Relaxed structures from a DFT study of an adlayer of atomic P on Si-terminated CoSi2(111)

They can include metastable forms and reference structures, such as a clean host or a free molecule. Learned potentials proposed many of the starting structures, and made any amorphous part.

A slab (Co36P18Si72), relaxed in rev-vdW-DF2 with the first 54 atoms held:
126
Lattice="11.3475 0 0 -5.6737 9.8272 0 0 0 27.5" pbc="T T F"
Si 0 2.184 6
Si 3.783 2.184 6
Si 7.565 2.184 6
Si -1.891 5.46 6
Si 1.891 5.46 6
Si 5.674 5.46 6
Si -3.782 8.735 6
Si 0 8.735 6
Si 3.783 8.735 6
Co 1.891 1.092 6.772
Co 5.674 1.092 6.772
Co 9.456 1.092 6.772
Co 0 4.368 6.772
Co 3.783 4.368 6.772
Co 7.565 4.368 6.772
Co -1.891 7.643 6.772
Co 1.891 7.643 6.772
Co 5.674 7.643 6.772
Si 0 0 7.544
Si 3.783 0 7.544
Si 7.565 0 7.544
Si -1.891 3.276 7.544
Si 1.891 3.276 7.544
Si 5.674 3.276 7.544
Si -3.783 6.552 7.544
Si 0 6.552 7.544
Si 3.783 6.552 7.544
Si 1.891 1.092 9.088
Si 5.674 1.092 9.088
Si 9.456 1.092 9.088
Si 0 4.368 9.088
Si 3.783 4.368 9.088
Si 7.565 4.368 9.088
Si -1.891 7.643 9.088
Si 1.891 7.643 9.088
Si 5.674 7.643 9.088
Co 0 0 9.861
Co 3.783 0 9.861
Co 7.565 0 9.861
Co -1.891 3.276 9.861
Co 1.891 3.276 9.861
Co 5.674 3.276 9.861
Co -3.783 6.552 9.861
Co 0 6.552 9.861
Co 3.783 6.552 9.861
Si 0 2.184 10.633
Si 3.783 2.184 10.633
Si 7.565 2.184 10.633
Si -1.891 5.46 10.633
Si 1.891 5.46 10.633
Si 5.674 5.46 10.633
Si -3.782 8.735 10.633
Si 0 8.735 10.633
Si 3.783 8.735 10.633
Si 11.318 0.004 12.175
Si 1.884 3.294 12.176
Si 5.685 3.271 12.176
Si 9.451 3.27 12.176
Si 0.004 6.554 12.176
Si 3.795 6.572 12.175
Si 7.557 6.559 12.176
Si -1.907 9.819 12.176
Si 1.898 9.803 12.175
Co 3.78 2.186 12.926
Co 7.576 2.148 12.95
Co -0.003 2.192 12.956
Co -1.893 5.459 12.959
Co 1.912 5.489 12.953
Co 5.681 5.456 12.954
Co -3.819 8.742 12.953
Co -0.007 8.73 12.954
Co 3.781 8.734 13.007
Si 1.876 1.092 13.691
Si 5.677 1.082 13.689
Si 9.474 1.081 13.747
Si 7.572 4.344 13.679
Si 0.014 4.386 13.683
Si 3.785 4.381 13.69
Si -1.917 7.647 13.679
Si 5.654 7.632 13.746
Si 1.888 7.668 13.746
Si 3.767 2.192 15.149
Si 7.607 2.102 15.22
Si -0.021 2.192 15.226
Si -1.905 5.466 15.238
Si 5.668 5.474 15.226
Si 1.922 5.563 15.223
Si -3.901 8.737 15.224
Si -0.014 8.735 15.224
Si 3.769 8.745 15.33
Co 7.566 4.273 15.997
Co 0.064 4.438 16.004
Co -1.999 7.682 15.995
Co 1.9 1.145 16.101
Co 5.605 1.097 16.1
Co 3.795 4.335 16.098
Co 9.511 1.126 16.161
Co 5.649 7.578 16.16
Co 1.82 7.702 16.16
Si 1.871 3.319 16.436
Si 5.692 3.271 16.432
Si -1.933 9.806 16.438
Si -1.819 3.368 16.693
Si 7.585 6.438 16.698
Si -0.129 6.593 16.693
Si 7.579 0.079 16.786
Si 3.697 6.553 16.781
Si -5.643 9.774 16.789
P 5.422 1.148 18.292
P 2.034 1.289 18.293
P 7.285 3.811 18.303
P 3.844 4.157 18.291
P 0.581 4.431 18.309
P -2.253 8.178 18.312
P 9.817 1.382 18.412
P 5.706 7.176 18.412
P 1.46 7.849 18.412
P -1.41 3.54 18.987
P 7.487 5.961 18.98
P -0.479 6.899 18.98
P 7.208 0.129 19.135
P 0.251 0.262 19.135
P 3.821 6.217 19.131
P 3.69 0.257 19.406
P 5.491 3.094 19.399
P 2.11 3.252 19.397

A slab (Co36P18Si72), relaxed in rev-vdW-DF2 with the first 54 atoms held:
126
Lattice="11.3475 0 0 -5.6737 9.8272 0 0 0 27.5" pbc="T T F"
Si 0 2.184 6
Si 3.783 2.184 6
Si 7.565 2.184 6
Si -1.891 5.46 6
Si 1.891 5.46 6
Si 5.674 5.46 6
Si -3.782 8.735 6
Si 0 8.735 6
Si 3.783 8.735 6
Co 1.891 1.092 6.772
Co 5.674 1.092 6.772
Co 9.456 1.092 6.772
Co 0 4.368 6.772
Co 3.783 4.368 6.772
Co 7.565 4.368 6.772
Co -1.891 7.643 6.772
Co 1.891 7.643 6.772
Co 5.674 7.643 6.772
Si 0 0 7.544
Si 3.783 0 7.544
Si 7.565 0 7.544
Si -1.891 3.276 7.544
Si 1.891 3.276 7.544
Si 5.674 3.276 7.544
Si -3.783 6.552 7.544
Si 0 6.552 7.544
Si 3.783 6.552 7.544
Si 1.891 1.092 9.088
Si 5.674 1.092 9.088
Si 9.456 1.092 9.088
Si 0 4.368 9.088
Si 3.783 4.368 9.088
Si 7.565 4.368 9.088
Si -1.891 7.643 9.088
Si 1.891 7.643 9.088
Si 5.674 7.643 9.088
Co 0 0 9.861
Co 3.783 0 9.861
Co 7.565 0 9.861
Co -1.891 3.276 9.861
Co 1.891 3.276 9.861
Co 5.674 3.276 9.861
Co -3.783 6.552 9.861
Co 0 6.552 9.861
Co 3.783 6.552 9.861
Si 0 2.184 10.633
Si 3.783 2.184 10.633
Si 7.565 2.184 10.633
Si -1.891 5.46 10.633
Si 1.891 5.46 10.633
Si 5.674 5.46 10.633
Si -3.782 8.735 10.633
Si 0 8.735 10.633
Si 3.783 8.735 10.633
Si 0 0.023 12.176
Si 3.775 0.009 12.18
Si 1.895 3.281 12.18
Si 5.67 3.271 12.18
Si 9.445 3.284 12.171
Si -0.005 6.546 12.17
Si 3.796 6.542 12.176
Si -3.777 6.558 12.171
Si 1.869 9.823 12.175
Co -1.894 5.461 12.949
Co 3.78 8.737 12.914
Co -0.004 2.211 12.964
Co 3.782 2.188 12.998
Co 7.558 2.171 12.956
Co 1.905 5.465 12.955
Co 5.696 5.452 12.963
Co -0.022 8.723 12.963
Co -3.792 8.75 12.955
Si 1.885 1.108 13.722
Si 5.665 1.084 13.721
Si 9.463 1.101 13.684
Si -0.001 4.4 13.713
Si 3.792 4.37 13.72
Si 7.587 4.353 13.716
Si -1.92 7.632 13.712
Si 5.674 7.638 13.683
Si 1.88 7.65 13.683
Si 3.772 8.744 15.135
Si 7.56 2.199 15.221
Si -0.007 2.291 15.232
Si 5.735 5.415 15.229
Si -1.913 5.465 15.231
Si 1.868 5.472 15.221
Si -3.791 8.74 15.22
Si -0.1 8.708 15.227
Si 3.767 2.196 15.31
Co 5.647 1.032 16.085
Co 9.453 1.046 16.083
Co 1.825 1.152 16.087
Co 7.636 4.294 16.112
Co 3.83 4.406 16.084
Co 0 4.498 16.102
Co -2.018 7.61 16.105
Co 1.921 7.689 16.084
Co 5.616 7.673 16.083
Si 7.542 0.028 16.445
Si 0.009 0.009 16.452
Si 3.762 6.549 16.452
Si -1.768 3.231 16.722
Si 5.679 3.234 16.749
Si 7.441 6.465 16.707
Si -0.03 6.707 16.701
Si 3.715 0.008 16.752
Si 1.898 3.34 16.759
P 9.461 0.871 18.283
P 5.481 7.745 18.286
P 2.069 7.784 18.288
P 6.056 0.849 18.357
P 1.482 0.883 18.353
P 7.898 4.099 18.38
P 3.792 4.844 18.351
P 0.009 4.885 18.38
P -2.308 7.439 18.37
P 1.903 3.878 19.047
P -2.395 9.585 19.049
P -1.628 2.919 19.093
P 6.067 2.978 19.05
P 7.112 6.438 19.096
P 0.106 7.044 19.087
P 3.768 6.811 19.388
P 2.105 9.732 19.4
P 5.464 9.703 19.387
